Relaxed crystal structures

GdPt2Ge2 (I4/mmm), relaxed in r2SCAN:
{"group": "I4/mmm", "cell": {"a": 4.344, "c": 9.897}, "sites": [["Gd", "2a", 0, 0, 0], ["Pt", "4d", 0, 0.5, 0.25], ["Ge", "4e", 0, 0, 0.3758]]}

Gd3Pt2Au4In3 (I4/mmm), relaxed in r2SCAN:
{"group": "I4/mmm", "cell": {"a": 4.884, "c": 20.98}, "sites": [["Gd", "2a", 0, 0, 0], ["Gd", "4e", 0, 0, 0.3298], ["In", "2b", 0, 0, 0.5], ["In", "4e", 0, 0, 0.1723], ["Pt", "4d", 0, 0.5, 0.25], ["Au", "8g", 0, 0.5, 0.0855]]}

Gd3Pd4Au2In3 (I4/mmm), relaxed in r2SCAN:
{"group": "I4/mmm", "cell": {"a": 4.847, "c": 20.663}, "sites": [["Gd", "2a", 0, 0, 0], ["Gd", "4e", 0, 0, 0.3366], ["In", "2b", 0, 0, 0.5], ["In", "4e", 0, 0, 0.1608], ["Au", "4d", 0, 0.5, 0.25], ["Pd", "8g", 0, 0.5, 0.0796]]}

Gd5Ag2Au8In5 (I4/mmm), relaxed in r2SCAN:
{"group": "I4/mmm", "cell": {"a": 4.96, "c": 34.816}, "sites": [["Gd", "2a", 0, 0, 0], ["Gd", "4e", 0, 0, 0.198], ["Gd", "4e", 0, 0, 0.3997], ["In", "2b", 0, 0, 0.5], ["In", "4e", 0, 0, 0.0997], ["In", "4e", 0, 0, 0.2988], ["Ag", "4d", 0, 0.5, 0.25], ["Au", "8g", 0, 0.5, 0.0501], ["Au", "8g", 0, 0.5, 0.1506]]}

Gd5Au10Cd3In2 (I4/mmm), relaxed in r2SCAN:
{"group": "I4/mmm", "cell": {"a": 4.933, "c": 35.002}, "sites": [["Gd", "2a", 0, 0, 0], ["Gd", "4e", 0, 0, 0.1996], ["Gd", "4e", 0, 0, 0.4003], ["Cd", "2b", 0, 0, 0.5], ["Cd", "4e", 0, 0, 0.1], ["In", "4e", 0, 0, 0.2999], ["Au", "4d", 0, 0.5, 0.25], ["Au", "8g", 0, 0.5, 0.0499], ["Au", "8g", 0, 0.5, 0.1495]]}
